Relaxed structures: C2/c LuNbO4(110) on I4/mmm Ca4As2O(001)

2 cells of LuNbO4(110) on 3 of Ca4As2O(001), with [1-10] along [1-10]; the film is strained by +4.5% and −1.2% in the plane and −1.2% along its normal. The learned potential PET-MAD placed the film on the substrate, for up to three pairs of terminations. DFT then relaxed up to 6 Å on each side of the interface, with the rest of the substrate held and the rest of the film rigid, and the same atoms of each slab alone.

The interface (18 As, 36 Ca, 16 Lu, 16 Nb and 73 O atoms), relaxed in r2SCAN+rVV10:
159
Lattice="4.5304 4.5304 0 -9.0607 4.5304 0 0 0 53.76" pbc="T T F"
Ca 0.001 0.004 6.88
Ca -4.529 4.535 6.88
Ca 0.001 4.534 6.88
As -2.268 2.263 7.286
As 2.263 2.263 7.286
As -2.268 6.793 7.286
Ca -0.003 2.265 9.4
Ca -6.798 4.53 9.398
O -4.531 4.529 9.351
Ca -2.268 4.53 9.398
O -0.001 4.529 9.351
Ca 2.263 4.53 9.398
O 4.53 4.529 9.351
Ca -4.533 6.795 9.4
Ca -0.003 6.795 9.4
As -2.265 2.265 11.498
As 2.265 2.265 11.498
As -2.265 6.795 11.498
Ca 0 0 12.028
Ca -4.53 4.53 12.028
Ca 0 4.53 12.028
Ca -2.265 2.265 14.443
Ca 2.265 2.265 14.443
Ca -2.265 6.795 14.443
As 0 0 14.973
As -4.53 4.53 14.973
As 0 4.53 14.973
Ca -4.53 2.265 17.075
O -2.265 2.265 17.075
Ca 0 2.265 17.075
O 2.265 2.265 17.075
Ca -6.795 4.53 17.075
Ca -2.265 4.53 17.075
Ca 2.265 4.53 17.075
Ca -4.53 6.795 17.075
O -2.265 6.795 17.075
As 0 0 19.177
As -4.53 4.53 19.177
As 0 4.53 19.177
Ca -2.265 2.265 19.707
Ca 2.265 2.265 19.707
Ca -2.265 6.795 19.707
Ca 0 0 22.122
Ca -4.53 4.53 22.122
Ca 0 4.53 22.122
As -2.265 2.265 22.652
As 2.265 2.265 22.652
As -2.265 6.795 22.652
O 0.037 4.524 24.452
Ca -6.828 4.495 24.639
O -4.573 4.515 24.7
Ca 2.256 4.545 24.692
Ca -2.233 4.584 24.748
Ca -4.526 6.776 24.702
Ca 0.007 6.749 24.763
O -0.023 0.022 24.911
Ca -0.029 2.337 24.934
As -2.322 6.739 26.759
As -2.301 2.667 26.942
As -6.731 6.748 26.96
Ca -4.704 4.39 27.128
Ca -4.296 8.786 27.368
Ca 1.456 4.836 28.29
O -0.934 0.897 29.097
O -5.579 4.012 29.299
Lu -1.867 4.059 29.497
Lu -6.291 6.175 29.697
O -0.126 5.391 29.756
O -4.585 7.498 29.975
O -2.518 5.945 30.235
O 1.934 3.619 30.258
Nb -5.208 2.615 30.448
Nb 3.989 4.668 30.687
O -3.417 3.178 30.782
O -7.897 5.455 30.922
O -0.821 3.22 31.221
O -5.284 5.509 31.499
Nb -3.642 6.34 31.717
Nb 0.796 4.015 31.751
O -1.648 7.509 32.082
O 2.839 5.203 32.162
O 0.331 5.721 32.477
O -4.168 8.021 32.545
Lu -2.469 2.72 32.779
O 1.678 2.856 32.908
Lu -6.958 5 32.885
O -2.814 5.135 32.889
O -0.75 3.672 33.914
O -5.33 5.998 34.047
Lu -1.173 6.128 34.036
Lu 3.335 3.871 34.062
O -3.967 3.118 34.399
O 0.568 0.854 34.453
O -1.949 1.411 34.718
O -6.479 3.676 34.718
Nb 0.062 2.561 35.182
Nb -4.468 4.826 35.182
O 1.701 3.341 35.534
O -2.829 5.606 35.534
O -0.152 5.533 35.92
O -4.683 7.798 35.92
Nb -3.036 1.776 36.264
Nb -7.566 4.041 36.264
O -1.017 2.927 36.731
O -5.547 5.192 36.731
O 0.99 1.208 37.043
O -3.54 3.474 37.043
Lu 2.715 2.747 37.418
Lu -1.816 5.012 37.418
O 2.299 5.152 37.476
O -2.232 7.418 37.476
Lu -0.56 1.576 38.618
Lu -5.09 3.842 38.618
O -0.147 5.973 38.563
O -4.677 8.238 38.563
O 1.171 3.112 39.001
O -3.359 5.378 39.001
O -1.352 3.665 39.305
O -5.882 5.931 39.305
Nb 0.659 4.816 39.769
Nb -3.871 7.081 39.769
O 2.299 5.596 40.121
O -2.232 7.861 40.121
O 0.445 0.991 40.507
O -4.086 3.257 40.507
Nb -2.439 4.03 40.851
Nb -6.969 6.295 40.851
O -0.42 5.182 41.318
O -4.95 7.447 41.318
O 1.588 3.463 41.63
O -2.943 5.728 41.63
O -1.562 2.88 41.998
Lu 3.297 5.024 42.017
O -6.093 5.146 41.998
Lu -1.233 7.289 42.017
O 0.436 1.426 43.21
O -4.095 3.692 43.21
Lu 0.078 3.863 43.211
Lu -4.453 6.128 43.211
O 1.729 5.405 43.55
O -2.801 7.67 43.55
O -0.752 5.916 44.051
O -5.282 8.181 44.051
Nb -3.365 2.492 44.423
Nb -7.895 4.757 44.423
O -1.66 3.294 44.605
O -6.19 5.56 44.605
O 1.005 3.414 45.266
O -3.525 5.679 45.266
Nb 2.772 4.027 45.678
Nb -1.759 6.292 45.678
O 0.134 0.703 45.946
O -4.396 2.968 45.946
O -2.294 1.232 46.302
Lu -0.738 2.78 46.35
O -6.824 3.497 46.302
Lu -5.268 5.045 46.35
O -1.311 4.948 46.855
O -5.841 7.213 46.855

The strained slab of C2/c LuNbO4(110) alone (16 Lu, 16 Nb and 64 O atoms), relaxed in r2SCAN+rVV10:
96
Lattice="4.5304 4.5304 0 -9.0607 4.5304 0 0 0 30.72" pbc="T T F"
O -1.118 1.637 6.61
O -5.648 3.902 6.61
Lu -1.679 3.835 7.089
O -0.122 5.353 7.148
Lu -6.209 6.101 7.089
O -4.652 7.618 7.147
O 1.987 3.625 7.495
O -2.544 5.89 7.495
Nb 3.882 4.834 7.782
Nb -0.648 7.099 7.782
O -3.401 3.189 8.155
O -7.932 5.455 8.155
O -0.768 3.305 8.816
O -5.298 5.57 8.816
Nb 0.942 4.107 9.01
Nb -3.588 6.373 9.01
O 2.862 5.223 9.395
O -1.668 7.488 9.395
O 0.377 5.746 9.85
O -4.153 8.011 9.85
Lu -2.479 2.735 10.196
O 1.683 2.896 10.21
Lu -7.01 5 10.196
O -2.847 5.161 10.21
O -0.839 3.726 11.384
Lu 3.352 3.845 11.383
O -5.369 5.991 11.384
Lu -1.179 6.11 11.383
O 0.537 0.86 11.754
O -3.993 3.125 11.754
O -1.971 1.417 12.059
O -6.501 3.683 12.059
Nb 0.041 2.567 12.524
Nb -4.49 4.833 12.524
O 1.68 3.348 12.876
O -2.851 5.613 12.876
O -0.174 5.539 13.262
O -4.704 7.804 13.262
Nb -3.058 1.782 13.606
Nb -7.588 4.047 13.606
O -1.039 2.934 14.072
O -5.569 5.199 14.072
O 0.969 1.215 14.384
O -3.562 3.48 14.384
Lu 2.693 2.753 14.76
Lu -1.837 5.018 14.76
O 2.277 5.159 14.818
O -2.253 7.424 14.818
O -0.168 5.979 15.905
O -4.699 8.245 15.905
Lu -0.581 1.583 15.96
Lu -5.112 3.848 15.96
O 1.15 3.119 16.343
O -3.381 5.384 16.343
O -1.374 3.672 16.646
O -5.904 5.937 16.646
Nb 0.638 4.822 17.111
Nb -3.893 7.087 17.111
O 2.277 5.602 17.463
O -2.253 7.867 17.463
O 0.423 0.998 17.849
O -4.107 3.263 17.849
Nb -2.461 4.036 18.193
Nb -6.991 6.301 18.193
O -0.441 5.188 18.66
O -4.972 7.453 18.66
O 1.566 3.469 18.971
O -2.965 5.734 18.971
O -1.584 2.887 19.34
O -6.114 5.152 19.34
Lu 3.276 5.03 19.359
Lu -1.255 7.296 19.359
O 0.414 1.433 20.552
O -4.116 3.698 20.552
Lu 0.056 3.869 20.553
Lu -4.475 6.135 20.553
O 1.707 5.411 20.892
O -2.823 7.676 20.892
O -0.773 5.922 21.393
O -5.304 8.187 21.393
Nb -3.386 2.498 21.765
Nb -7.917 4.764 21.765
O -1.681 3.301 21.946
O -6.212 5.566 21.946
O 0.983 3.42 22.608
O -3.547 5.686 22.608
Nb 2.75 4.033 23.02
Nb -1.78 6.298 23.02
O 0.113 0.709 23.288
O -4.418 2.974 23.288
O -2.316 1.238 23.643
O -6.846 3.504 23.643
Lu -0.76 2.786 23.692
Lu -5.29 5.051 23.692
O -1.333 4.954 24.196
O -5.863 7.219 24.196
